Relaxed point defects in Li4TaNb3O12 (R3)

Each is one defect in a periodic cell, named by the atoms that it adds and removes. Nearby atoms may have rearranged, and its site needn't be the most stable one. Unless it was free, the lattice is the bulk crystal's, which may come from another functional.

Ru in place of one Nb atom (Li16Nb11O48RuTa4, charge -2, atomic moments summing to 1 μB), loosely relaxed in r2SCAN:
80
Lattice="-10.2736 0 0 -5.1368 -8.8972 0 -5.1368 -2.9657 9.2416" pbc="T T T"
Ta -10.28 -5.927 0.566
Ta -7.714 -1.486 0.65
Ta -5.127 -5.924 0.661
Ta -2.565 -1.472 0.656
O -9.6 -7.447 1.542
O -11.854 -9.045 1.587
O -6.716 -9.032 1.571
O -14.738 -7.461 1.562
O -6.785 -5.754 1.579
O -11.927 -5.74 1.553
O -9.272 -4.596 1.551
O -4.167 -4.576 1.583
O -12.192 -3.007 1.589
O -7.013 -3.005 1.575
O -9.364 -1.307 1.571
O -4.226 -1.311 1.577
Li -10.269 -2.995 2.249
Li -12.824 -7.39 2.261
Li -7.741 -7.41 2.261
Li -5.137 -2.954 2.321
Nb -15.405 -8.897 2.989
Nb -10.282 -8.878 2.952
Nb -12.829 -4.456 2.97
Nb -7.714 -4.441 2.951
O -13.733 -8.745 3.883
O -8.578 -8.707 3.864
O -11.276 -7.5 3.876
O -6.1 -7.531 3.891
O -13.538 -6.007 3.86
O -8.383 -5.997 3.884
O -11.151 -4.273 3.874
O -6.089 -4.234 3.909
O -8.704 -3.084 3.873
O -10.973 -1.531 3.884
O -5.754 -1.45 3.929
O -3.544 -3.176 3.952
Li -10.266 -5.927 4.565
Li -5.132 -5.858 4.617
Li -7.638 -1.521 4.622
Li -2.633 -1.5 4.595
Ru -5.157 -2.954 5.15
Nb -12.828 -7.402 5.284
Nb -7.722 -7.414 5.275
Nb -10.266 -2.966 5.294
O -14.429 -10.5 6.191
O -17.292 -8.959 6.185
O -12.156 -8.922 6.198
O -9.392 -7.252 6.197
O -14.505 -7.246 6.192
O -6.74 -6.084 6.21
O -11.858 -6.034 6.201
O -9.578 -4.513 6.193
O -11.918 -2.812 6.209
O -6.814 -2.745 6.233
O -9.245 -10.573 6.265
O -14.795 -4.52 6.287
Li -10.288 -8.954 6.855
Li -15.409 -8.895 6.943
Li -12.889 -4.407 6.876
Li -7.649 -4.446 6.869
Nb -18.06 -10.365 7.544
Nb -15.351 -5.851 7.536
Nb -12.789 -10.459 7.554
Nb -10.27 -5.932 7.617
O -16.322 -10.192 8.501
O -11.16 -10.179 8.527
O -13.834 -9.056 8.488
O -8.716 -9 8.529
O -16.066 -7.469 8.504
O -10.956 -7.468 8.521
O -13.697 -5.751 8.539
O -8.61 -5.764 8.527
O -11.247 -4.58 8.533
O -8.399 -3.052 8.526
O -6.162 -4.599 8.553
O -13.476 -3.034 8.551
Li -15.424 -11.818 9.23
Li -12.876 -7.459 9.223
Li -17.915 -7.42 9.232
Li -15.402 -2.973 9.218

Ru in place of one Nb atom (Li16Nb11O48RuTa4, charge +2, atomic moments summing to 0.9 μB), loosely relaxed in r2SCAN:
80
Lattice="-10.2736 0 0 -5.1368 -8.8972 0 -5.1368 -2.9657 9.2416" pbc="T T T"
Li -10.241 -8.863 0.013
Li -12.825 -4.484 0.019
Li -7.738 -4.444 0.016
Ta -10.275 -5.927 0.646
Ta -5.139 -5.937 0.661
Ta -7.703 -1.464 0.657
Ta -2.558 -1.494 0.662
O -9.635 -7.475 1.544
O -6.664 -9.067 1.622
O -11.879 -9.035 1.597
O -14.769 -7.498 1.614
O -6.78 -5.771 1.589
O -11.928 -5.729 1.552
O -9.267 -4.607 1.557
O -4.14 -4.607 1.566
O -12.157 -3.005 1.579
O -7.066 -3.006 1.563
O -4.21 -1.287 1.569
O -9.378 -1.228 1.638
Li -12.825 -7.374 2.246
Li -7.766 -7.409 2.226
Li -10.249 -3.015 2.258
Li -5.136 -2.966 2.293
Ru -15.415 -8.892 2.9
Nb -10.269 -8.905 2.971
Nb -12.844 -4.441 2.971
Nb -7.688 -4.443 2.968
O -13.877 -8.769 3.841
O -8.574 -8.677 3.85
O -5.992 -7.653 3.829
O -10.926 -1.418 3.825
O -11.289 -7.559 3.892
O -13.498 -6.018 3.857
O -8.333 -6.019 3.877
O -6.031 -4.261 3.872
O -11.165 -4.228 3.876
O -8.723 -3.102 3.867
O -3.56 -3.1 3.878
O -5.806 -1.538 3.873
Li -10.267 -5.917 4.526
Li -7.733 -10.363 4.584
Li -15.358 -5.875 4.62
Li -7.695 -1.531 4.622
Nb -12.797 -7.358 5.311
Nb -7.79 -7.404 5.325
Nb -10.24 -3.018 5.318
Nb -5.132 -2.956 5.3
O -17.289 -8.961 6.131
O -14.525 -7.237 6.135
O -14.413 -10.511 6.168
O -9.272 -10.498 6.187
O -12.186 -8.954 6.16
O -9.404 -7.253 6.243
O -6.71 -6.074 6.16
O -11.855 -6.038 6.245
O -14.737 -4.512 6.184
O -9.582 -4.528 6.228
O -11.933 -2.775 6.16
O -6.809 -2.781 6.188
Li -15.407 -8.899 6.85
Li -10.299 -8.939 6.899
Li -12.873 -4.414 6.881
Li -7.672 -4.438 6.883
Nb -17.963 -10.375 7.594
Nb -12.844 -10.37 7.606
Nb -15.411 -5.943 7.597
Nb -10.275 -5.926 7.682
O -16.299 -10.187 8.487
O -11.166 -10.176 8.503
O -8.707 -9.055 8.529
O -13.843 -9.027 8.501
O -16.079 -7.487 8.484
O -8.598 -5.757 8.548
O -13.758 -5.721 8.528
O -6.136 -4.593 8.52
O -13.501 -3.029 8.509
O -8.341 -3.027 8.529
O -10.953 -7.474 8.551
O -11.265 -4.567 8.567
Li -5.14 -2.953 9.171

Ru in place of one Nb atom (Li16Nb11O48RuTa4, atomic moments summing to 2.8 μB), loosely relaxed in r2SCAN:
80
Lattice="-10.2736 0 0 -5.1368 -8.8972 0 -5.1368 -2.9657 9.2416" pbc="T T T"
Li -15.406 -8.894 0.004
Ta -10.277 -5.927 0.645
Ta -5.127 -5.924 0.662
Ta -7.705 -1.486 0.662
Ta -2.574 -1.474 0.661
O -11.851 -9.053 1.587
O -6.718 -9.033 1.563
O -14.74 -7.464 1.557
O -9.615 -7.467 1.555
O -11.928 -5.742 1.566
O -6.78 -5.741 1.585
O -9.278 -4.594 1.565
O -4.152 -4.58 1.578
O -12.19 -3.009 1.578
O -7.031 -3.019 1.569
O -9.363 -1.304 1.562
O -4.23 -1.307 1.575
Li -12.841 -7.418 2.271
Li -7.712 -7.408 2.268
Li -10.28 -2.967 2.267
Li -5.142 -2.967 2.273
Nb -15.407 -8.895 2.98
Nb -10.264 -8.893 2.976
Nb -12.838 -4.45 2.977
Nb -7.707 -4.444 2.974
O -13.736 -8.721 3.878
O -8.596 -8.715 3.868
O -11.262 -7.542 3.882
O -6.118 -7.541 3.89
O -13.519 -5.99 3.872
O -8.38 -5.991 3.872
O -11.167 -4.267 3.875
O -6.052 -4.233 3.939
O -8.691 -3.093 3.879
O -3.571 -3.131 3.949
O -10.953 -1.539 3.879
O -5.772 -1.536 3.941
Li -10.269 -5.928 4.593
Li -5.133 -5.905 4.599
Li -7.68 -1.492 4.603
Li -2.586 -1.486 4.597
Ru -5.137 -2.96 5.217
Nb -12.839 -7.407 5.29
Nb -7.708 -7.407 5.291
Nb -10.27 -2.965 5.293
O -9.302 -10.564 6.204
O -14.396 -10.518 6.192
O -17.324 -8.969 6.182
O -12.167 -8.95 6.191
O -14.51 -7.215 6.193
O -9.381 -7.241 6.193
O -11.85 -6.052 6.194
O -6.719 -6.062 6.201
O -14.768 -4.46 6.197
O -9.592 -4.513 6.186
O -11.931 -2.791 6.202
O -6.744 -2.783 6.198
Li -15.423 -8.893 6.904
Li -10.288 -8.92 6.858
Li -12.858 -4.425 6.861
Li -7.688 -4.448 6.872
Nb -18.007 -10.39 7.594
Nb -12.814 -10.392 7.596
Nb -15.399 -5.897 7.595
Nb -10.271 -5.93 7.616
O -16.324 -10.179 8.504
O -11.164 -10.182 8.518
O -13.833 -9.052 8.516
O -8.711 -9.024 8.508
O -16.061 -7.468 8.503
O -10.946 -7.474 8.515
O -13.726 -5.737 8.502
O -8.6 -5.746 8.513
O -11.266 -4.581 8.523
O -6.141 -4.587 8.528
O -13.502 -3.038 8.518
O -8.368 -3.041 8.495
Li -15.418 -11.843 9.226
Li -17.957 -7.409 9.226
Li -12.848 -7.422 9.237

V in place of one Ta atom (Li16Nb12O48Ta3V, charge +2), loosely relaxed in r2SCAN:
80
Lattice="-10.2736 0 0 -5.1368 -8.8972 0 -5.1368 -2.9657 9.2416" pbc="T T T"
Li -15.383 -8.914 0.059
Li -7.647 -4.425 0.087
V -10.388 -5.621 0.634
Ta -5.133 -5.944 0.656
Ta -2.583 -1.478 0.676
Ta -7.689 -1.444 0.656
O -9.166 -7.043 0.836
O -11.763 -8.983 1.537
O -9.417 -4.549 1.529
O -6.704 -9.051 1.554
O -14.744 -7.461 1.57
O -11.802 -5.784 1.58
O -6.787 -5.679 1.562
O -4.098 -4.621 1.561
O -12.208 -3.034 1.563
O -7.06 -3.001 1.576
O -9.332 -1.27 1.575
O -4.24 -1.226 1.591
Li -5.133 -3.038 2.172
Li -12.83 -7.433 2.286
Li -7.621 -7.372 2.259
Li -10.309 -2.891 2.328
Nb -15.405 -8.894 2.984
Nb -12.852 -4.426 2.998
Nb -7.667 -4.428 3.007
Nb -10.378 -9.046 3.062
O -8.66 -8.671 3.785
O -8.411 -5.983 3.825
O -13.736 -8.712 3.889
O -11.267 -7.566 3.867
O -6.155 -7.545 3.86
O -13.509 -5.987 3.875
O -11.19 -4.263 3.881
O -6.025 -4.293 3.91
O -8.71 -3.101 3.888
O -3.588 -3.06 3.888
O -10.942 -1.544 3.874
O -5.933 -1.589 3.977
Li -7.67 -10.316 4.576
Li -5.151 -5.997 4.558
Li -10.287 -5.937 4.577
Li -7.826 -1.485 4.576
Nb -12.85 -7.414 5.312
Nb -7.74 -7.398 5.262
Nb -10.291 -2.97 5.313
Nb -5.047 -3.011 5.316
O -17.375 -8.974 6.135
O -14.416 -10.514 6.234
O -9.355 -10.505 6.204
O -14.518 -7.268 6.223
O -9.397 -7.219 6.181
O -11.865 -6.063 6.196
O -6.698 -6.098 6.203
O -14.666 -4.536 6.23
O -9.616 -4.515 6.19
O -6.795 -2.905 6.229
O -11.963 -2.769 6.199
O -12.23 -8.965 6.289
Li -15.502 -8.926 6.86
Li -10.278 -8.864 6.934
Li -7.751 -4.561 6.91
Li -12.774 -4.432 6.938
Nb -12.728 -10.57 7.503
Nb -17.958 -10.352 7.636
Nb -15.373 -5.898 7.601
Nb -10.284 -5.942 7.617
O -11.181 -10.221 8.535
O -16.359 -10.087 8.515
O -8.744 -9.008 8.501
O -16.054 -7.498 8.53
O -10.959 -7.486 8.51
O -8.619 -5.748 8.522
O -11.285 -4.577 8.506
O -6.136 -4.62 8.531
O -8.378 -3.104 8.477
O -13.502 -3.031 8.521
O -13.738 -5.751 8.554
O -13.866 -9.28 8.852
Li -15.419 -11.76 9.165
Li -7.774 -7.393 9.211

V in place of one Ta atom (Li16Nb12O48Ta3V, charge +4), loosely relaxed in r2SCAN:
80
Lattice="-10.2736 0 0 -5.1368 -8.8972 0 -5.1368 -2.9657 9.2416" pbc="T T T"
Li -5.161 -0.298 0.01
Li -15.408 -8.873 0.07
V -10.113 -6.473 0.335
Ta -5.137 -5.943 0.701
O -10.471 -4.538 0.695
Ta -7.756 -1.517 0.7
Ta -2.547 -1.431 0.675
O -11.395 -5.479 1.362
O -9.529 -7.453 1.548
O -11.845 -9.109 1.596
O -6.723 -8.988 1.59
O -14.74 -7.469 1.586
O -6.821 -5.697 1.593
O -4.075 -4.612 1.58
O -7.142 -3.107 1.6
O -12.235 -2.961 1.619
O -9.402 -1.302 1.592
O -4.244 -1.259 1.564
Li -5.134 -2.956 1.913
Li -12.916 -7.599 2.416
Li -7.653 -7.38 2.36
Li -10.371 -2.817 2.421
Nb -10.281 -8.98 3.026
Nb -15.43 -8.883 2.991
Nb -7.501 -4.458 3.116
Nb -12.875 -4.308 3.052
O -11.256 -7.559 3.828
O -13.416 -5.979 3.781
O -11.142 -4.231 3.845
O -8.689 -3.162 3.841
O -13.762 -8.68 3.906
O -8.626 -8.731 3.912
O -6.144 -7.549 3.938
O -8.369 -5.988 3.856
O -5.869 -1.587 3.944
O -10.917 -1.529 3.914
O -5.906 -4.357 4.038
O -3.533 -3.011 3.993
Li -15.287 -6.057 4.516
Li -10.263 -5.926 4.5
Li -7.814 -1.462 4.518
Li -17.886 -10.318 4.598
Nb -12.789 -7.382 5.289
Nb -7.721 -7.416 5.327
Nb -10.254 -2.999 5.313
Nb -5.14 -2.879 5.327
O -14.366 -10.51 6.166
O -17.304 -8.961 6.248
O -12.18 -8.923 6.235
O -9.387 -7.25 6.208
O -14.489 -7.134 6.156
O -11.818 -6.024 6.179
O -9.57 -4.512 6.215
O -11.916 -2.761 6.223
O -9.315 -10.445 6.292
Li -15.366 -8.856 6.324
O -6.707 -6.112 6.31
O -14.626 -4.398 6.273
O -6.795 -2.834 6.266
Li -10.33 -8.825 6.949
Li -12.71 -4.418 6.921
Li -7.74 -4.509 6.96
Nb -15.334 -5.719 7.495
Nb -18.062 -10.407 7.589
Nb -12.795 -10.435 7.568
Nb -10.26 -5.945 7.593
O -11.182 -10.159 8.535
O -10.86 -7.51 8.527
O -8.619 -5.667 8.532
O -11.357 -4.693 8.544
O -6.14 -4.538 8.532
O -13.498 -3.058 8.529
O -8.405 -2.979 8.542
O -16.247 -10.406 8.601
O -8.629 -9.071 8.617
O -13.863 -9.009 8.587
O -16.185 -7.394 8.595
O -13.812 -5.844 8.611
Li -12.733 -7.417 9.136
Li -7.847 -7.341 9.204

V in place of one Ta atom (Li16Nb12O48Ta3V, charge -2, atomic moments summing to 1.9 μB), loosely relaxed in r2SCAN:
80
Lattice="-10.2736 0 0 -5.1368 -8.8972 0 -5.1368 -2.9657 9.2416" pbc="T T T"
Li -10.266 -8.806 0.019
Li -12.778 -4.486 0.039
V -10.306 -5.906 0.605
Ta -7.712 -1.483 0.649
Ta -5.136 -5.93 0.656
Ta -2.562 -1.476 0.652
O -7.032 -3.013 1.549
O -11.877 -9.049 1.578
O -6.723 -9.025 1.567
O -14.735 -7.47 1.554
O -9.645 -7.501 1.627
O -6.776 -5.777 1.575
O -11.945 -5.716 1.579
O -9.237 -4.629 1.585
O -4.157 -4.588 1.552
O -12.165 -2.996 1.561
O -9.373 -1.312 1.559
O -4.217 -1.315 1.561
Li -12.811 -7.403 2.242
Li -7.746 -7.389 2.238
Li -10.282 -3.011 2.226
Li -5.142 -2.962 2.319
Nb -10.222 -8.815 2.912
Nb -12.795 -4.516 2.932
Nb -7.78 -4.445 2.918
Nb -15.407 -8.897 2.983
O -13.743 -8.743 3.887
O -8.565 -8.727 3.904
O -11.276 -7.554 3.923
O -6.098 -7.54 3.901
O -13.538 -6.016 3.889
O -8.368 -5.997 3.909
O -11.155 -4.273 3.886
O -6.056 -4.268 3.85
O -8.706 -3.076 3.89
O -3.546 -3.131 3.855
O -10.966 -1.535 3.883
O -5.79 -1.542 3.861
Li -10.268 -5.932 4.576
Li -5.152 -5.883 4.575
Li -7.645 -1.482 4.577
Li -2.605 -1.523 4.584
Nb -5.151 -2.953 5.211
Nb -12.845 -7.401 5.289
Nb -7.715 -7.423 5.283
Nb -10.266 -2.959 5.29
O -14.437 -10.501 6.213
O -9.264 -10.52 6.176
O -17.281 -8.952 6.209
O -12.18 -8.951 6.207
O -14.514 -7.25 6.216
O -9.379 -7.246 6.206
O -11.857 -6.052 6.209
O -6.722 -6.065 6.209
O -14.745 -4.501 6.16
O -9.594 -4.51 6.193
O -11.933 -2.8 6.204
O -6.808 -2.774 6.178
Li -10.27 -8.939 6.863
Li -12.897 -4.437 6.876
Li -7.688 -4.426 6.878
Li -15.414 -8.889 7.009
Nb -17.964 -10.371 7.598
Nb -12.846 -10.369 7.613
Nb -15.422 -5.926 7.593
Nb -10.271 -5.931 7.621
O -16.333 -10.158 8.522
O -11.16 -10.192 8.506
O -13.848 -9.08 8.541
O -8.719 -9.029 8.506
O -10.964 -7.472 8.514
O -16.054 -7.408 8.539
O -8.598 -5.761 8.513
O -13.72 -5.722 8.492
O -11.249 -4.57 8.527
O -6.148 -4.552 8.51
O -13.503 -3.037 8.51
O -8.385 -3.046 8.498
Li -12.932 -7.436 9.235
Li -5.127 -2.961 9.219

V in place of one Ta atom (Li16Nb12O48Ta3V, charge -4, atomic moments summing to 3.7 μB), loosely relaxed in r2SCAN:
80
Lattice="-10.2736 0 0 -5.1368 -8.8972 0 -5.1368 -2.9657 9.2416" pbc="T T T"
Li -12.778 -4.49 0.012
V -10.271 -5.932 0.542
Ta -5.163 -5.926 0.612
Ta -7.719 -1.484 0.636
Ta -2.59 -1.496 0.605
O -11.888 -9.047 1.584
O -6.727 -9.04 1.579
O -14.711 -7.454 1.567
O -9.653 -7.486 1.622
O -6.782 -5.782 1.584
O -11.966 -5.701 1.612
O -9.236 -4.608 1.628
O -4.175 -4.591 1.574
O -12.147 -2.975 1.583
O -7.012 -2.999 1.558
O -9.372 -1.324 1.569
O -4.232 -1.319 1.562
Li -12.81 -7.401 2.212
Li -7.753 -7.4 2.213
Li -10.288 -3.014 2.23
Li -5.133 -2.981 2.323
Nb -15.431 -8.865 2.932
Nb -10.227 -8.823 2.893
Nb -12.81 -4.522 2.872
Nb -7.804 -4.437 2.896
O -13.744 -8.746 3.894
O -8.562 -8.728 3.898
O -11.271 -7.544 3.914
O -6.102 -7.522 3.899
O -13.528 -5.978 3.946
O -8.369 -5.989 3.926
O -11.159 -4.272 3.91
O -6.039 -4.266 3.866
O -8.694 -3.058 3.906
O -3.564 -3.089 3.857
O -10.938 -1.5 3.927
O -5.809 -1.514 3.886
Li -10.29 -5.93 4.563
Li -5.15 -5.871 4.586
Li -7.662 -1.492 4.59
Li -2.611 -1.524 4.582
Nb -12.879 -7.427 5.232
Nb -10.304 -2.964 5.241
Nb -5.139 -2.971 5.182
Nb -7.724 -7.426 5.268
O -9.273 -10.516 6.183
O -12.148 -8.956 6.219
O -17.272 -8.949 6.215
O -14.529 -7.262 6.216
O -9.376 -7.26 6.211
O -6.73 -6.076 6.236
O -14.734 -4.503 6.185
O -9.578 -4.515 6.215
O -11.953 -2.809 6.211
O -6.797 -2.793 6.18
O -14.436 -10.528 6.251
O -11.854 -6.093 6.252
Li -10.276 -8.938 6.879
Li -12.893 -4.462 6.867
Li -7.693 -4.416 6.88
Li -15.409 -8.916 6.999
Nb -17.972 -10.376 7.585
Nb -12.848 -10.342 7.554
Nb -15.424 -5.941 7.579
Nb -10.292 -5.888 7.56
O -16.356 -10.191 8.529
O -11.131 -10.2 8.525
O -13.813 -9.065 8.53
O -8.7 -9.016 8.515
O -10.932 -7.466 8.545
O -8.585 -5.772 8.537
O -13.712 -5.74 8.511
O -11.254 -4.552 8.533
O -6.135 -4.559 8.521
O -13.521 -3.043 8.525
O -8.356 -3.035 8.534
O -16.025 -7.425 8.561
Li -15.38 -11.768 9.238
Li -12.902 -7.435 9.226
Li -5.148 -2.96 9.184

V in place of one Ta atom (Li16Nb12O48Ta3V, charge -3, atomic moments summing to 2.8 μB), loosely relaxed in r2SCAN:
80
Lattice="-10.2736 0 0 -5.1368 -8.8972 0 -5.1368 -2.9657 9.2416" pbc="T T T"
Li -10.261 -8.801 0.012
Li -12.76 -4.504 0.025
Li -7.797 -4.477 0.015
V -10.272 -5.931 0.542
Ta -7.724 -1.485 0.633
Ta -2.556 -1.474 0.645
Ta -5.132 -5.931 0.654
O -11.884 -9.051 1.576
O -6.725 -9.016 1.568
O -14.727 -7.465 1.563
O -9.657 -7.482 1.622
O -6.774 -5.776 1.577
O -11.974 -5.696 1.611
O -9.231 -4.609 1.621
O -4.172 -4.576 1.558
O -12.166 -2.983 1.571
O -7.015 -3 1.556
O -9.376 -1.319 1.568
O -4.22 -1.312 1.555
Li -12.801 -7.402 2.207
Li -7.756 -7.381 2.229
Li -10.285 -3.021 2.217
Li -5.134 -2.965 2.333
Nb -10.231 -8.82 2.89
Nb -12.792 -4.54 2.913
Nb -7.804 -4.428 2.896
Nb -15.407 -8.898 2.984
O -13.745 -8.748 3.893
O -8.568 -8.726 3.9
O -11.279 -7.543 3.916
O -6.096 -7.539 3.902
O -13.555 -6.01 3.912
O -8.358 -5.99 3.917
O -11.164 -4.265 3.905
O -6.043 -4.264 3.865
O -8.706 -3.055 3.909
O -3.563 -3.106 3.854
O -10.977 -1.523 3.892
O -5.801 -1.519 3.876
Li -10.27 -5.928 4.552
Li -5.162 -5.874 4.595
Li -7.643 -1.494 4.582
Li -2.619 -1.53 4.582
Nb -5.141 -2.974 5.18
Nb -12.838 -7.398 5.279
Nb -7.73 -7.428 5.264
Nb -10.263 -2.961 5.291
O -14.446 -10.493 6.214
O -9.27 -10.522 6.177
O -17.277 -8.948 6.213
O -12.171 -8.946 6.208
O -14.509 -7.258 6.216
O -9.388 -7.246 6.208
O -6.726 -6.083 6.23
O -11.856 -6.049 6.213
O -14.739 -4.504 6.182
O -9.588 -4.508 6.203
O -11.936 -2.805 6.205
O -6.807 -2.778 6.175
Li -10.27 -8.943 6.864
Li -12.898 -4.44 6.877
Li -7.677 -4.421 6.866
Li -15.412 -8.898 7.014
Nb -17.974 -10.368 7.582
Nb -12.828 -10.376 7.597
Nb -15.428 -5.937 7.577
Nb -10.269 -5.932 7.621
O -16.361 -10.185 8.528
O -11.14 -10.193 8.511
O -13.812 -9.089 8.532
O -8.717 -9.013 8.512
O -10.966 -7.471 8.517
O -8.597 -5.77 8.521
O -13.716 -5.736 8.507
O -11.246 -4.571 8.527
O -6.15 -4.554 8.518
O -13.512 -3.045 8.516
O -8.387 -3.048 8.5
O -16.019 -7.427 8.556
Li -5.132 -2.966 9.191

V in place of one Ta atom (Li16Nb12O48Ta3V, charge -1, atomic moments summing to 0.9 μB), loosely relaxed in r2SCAN:
80
Lattice="-10.2736 0 0 -5.1368 -8.8972 0 -5.1368 -2.9657 9.2416" pbc="T T T"
Li -10.266 -8.824 0.029
Li -12.782 -4.475 0.005
Li -7.793 -4.474 0.024
Ta -5.128 -5.932 0.65
Ta -7.717 -1.479 0.646
Ta -2.565 -1.476 0.647
V -10.335 -5.946 0.687
O -14.738 -7.473 1.549
O -11.848 -5.745 1.527
O -12.171 -3.018 1.546
O -7.053 -3.021 1.542
O -11.871 -9.045 1.571
O -6.722 -9.032 1.563
O -9.632 -7.456 1.579
O -6.766 -5.761 1.576
O -9.256 -4.675 1.583
O -4.119 -4.6 1.553
O -9.374 -1.31 1.556
O -4.22 -1.304 1.556
Li -7.736 -7.384 2.237
Li -10.273 -3.018 2.223
Li -12.83 -7.419 2.259
Li -5.169 -2.95 2.309
Nb -10.243 -8.834 2.922
Nb -7.764 -4.456 2.928
Nb -15.413 -8.899 2.976
Nb -12.837 -4.423 2.971
O -13.506 -5.995 3.845
O -13.741 -8.728 3.876
O -8.583 -8.715 3.886
O -11.27 -7.542 3.889
O -6.108 -7.54 3.893
O -8.362 -5.991 3.914
O -11.166 -4.273 3.868
O -6.05 -4.246 3.85
O -8.712 -3.082 3.873
O -3.535 -3.095 3.878
O -10.969 -1.534 3.879
O -5.781 -1.519 3.856
Li -10.268 -5.924 4.575
Li -5.148 -5.882 4.578
Li -7.667 -1.478 4.564
Li -2.591 -1.48 4.611
Nb -12.847 -7.407 5.288
Nb -7.712 -7.419 5.289
Nb -10.266 -2.952 5.285
Nb -5.18 -2.949 5.276
O -14.438 -10.498 6.21
O -9.286 -10.515 6.19
O -17.29 -8.957 6.204
O -12.177 -8.949 6.199
O -14.515 -7.236 6.194
O -9.379 -7.24 6.199
O -11.856 -6.054 6.195
O -6.716 -6.07 6.219
O -14.748 -4.498 6.16
O -9.602 -4.506 6.185
O -11.944 -2.79 6.195
O -6.836 -2.778 6.182
Li -10.272 -8.918 6.884
Li -12.888 -4.44 6.883
Li -7.706 -4.439 6.885
Li -15.42 -8.885 7.023
Nb -17.946 -10.376 7.615
Nb -12.872 -10.348 7.636
Nb -15.419 -5.949 7.619
Nb -10.278 -5.928 7.617
O -16.327 -10.171 8.543
O -11.173 -10.183 8.507
O -13.882 -9.067 8.545
O -8.707 -9.03 8.506
O -10.953 -7.472 8.513
O -13.72 -5.724 8.484
O -8.598 -5.75 8.502
O -11.259 -4.571 8.52
O -6.141 -4.569 8.51
O -13.51 -3.036 8.504
O -8.378 -3.038 8.506
O -16.018 -7.453 8.557
Li -10.268 -11.858 9.231

V in place of one Ta atom (Li16Nb12O48Ta3V, charge +1, atomic moments summing to 0.9 μB), loosely relaxed in r2SCAN:
80
Lattice="-10.2736 0 0 -5.1368 -8.8972 0 -5.1368 -2.9657 9.2416" pbc="T T T"
Li -5.166 -0.097 0.008
Li -0.016 -0.006 0.01
V -10.107 -6.214 0.474
Ta -7.771 -1.495 0.63
Ta -2.561 -1.453 0.644
Ta -5.126 -5.935 0.661
O -9.55 -7.504 1.449
O -6.827 -5.705 1.544
O -7.211 -3.109 1.537
O -4.252 -1.306 1.528
O -11.86 -9.097 1.552
O -6.722 -9.01 1.556
O -14.741 -7.46 1.564
O -10.027 -4.713 1.632
O -4.08 -4.622 1.58
O -12.216 -2.961 1.608
O -9.405 -1.292 1.555
O -11.356 -5.417 1.692
Li -5.149 -2.959 2.202
Li -7.693 -7.396 2.282
Li -10.345 -2.871 2.344
Li -12.896 -7.581 2.389
Nb -10.28 -8.963 2.967
Nb -15.429 -8.887 2.982
Nb -7.61 -4.459 3.04
Nb -12.855 -4.342 3.03
O -11.261 -7.566 3.821
O -13.444 -5.999 3.778
O -8.408 -6.005 3.825
O -13.739 -8.716 3.851
O -8.611 -8.725 3.851
O -6.137 -7.525 3.876
O -5.996 -4.298 3.907
O -8.717 -3.135 3.855
O -3.566 -3.032 3.935
O -5.83 -1.578 3.865
O -10.949 -1.525 3.894
O -11.225 -4.211 3.993
Li -10.289 -5.923 4.506
Li -7.673 -10.328 4.608
Li -15.353 -5.971 4.617
Li -7.73 -1.483 4.551
Nb -12.808 -7.403 5.271
Nb -7.721 -7.406 5.278
Nb -10.265 -2.957 5.333
Nb -5.118 -2.944 5.373
O -14.501 -7.196 6.122
O -14.404 -10.465 6.184
O -17.332 -8.961 6.185
O -12.143 -8.945 6.178
O -9.387 -7.228 6.175
O -11.833 -6.053 6.175
O -6.723 -6.055 6.173
O -14.717 -4.489 6.19
O -9.568 -4.486 6.223
O -11.934 -2.767 6.243
O -6.825 -2.795 6.196
O -9.309 -10.47 6.258
Li -15.416 -8.848 6.823
Li -10.286 -8.854 6.913
Li -12.843 -4.467 6.901
Li -7.687 -4.464 6.913
Nb -17.967 -10.372 7.636
Nb -12.822 -10.379 7.59
Nb -15.442 -6.003 7.619
Nb -10.248 -5.925 7.598
O -16.067 -7.552 8.398
O -11.151 -10.175 8.511
O -13.791 -9.001 8.501
O -10.899 -7.487 8.499
O -13.75 -5.771 8.498
O -8.591 -5.741 8.51
O -11.3 -4.63 8.526
O -6.155 -4.607 8.515
O -13.528 -3.04 8.509
O -8.373 -3.014 8.493
O -16.324 -10.229 8.557
O -8.667 -9.014 8.57
Li -12.755 -7.399 9.121
Li -17.897 -7.39 9.204
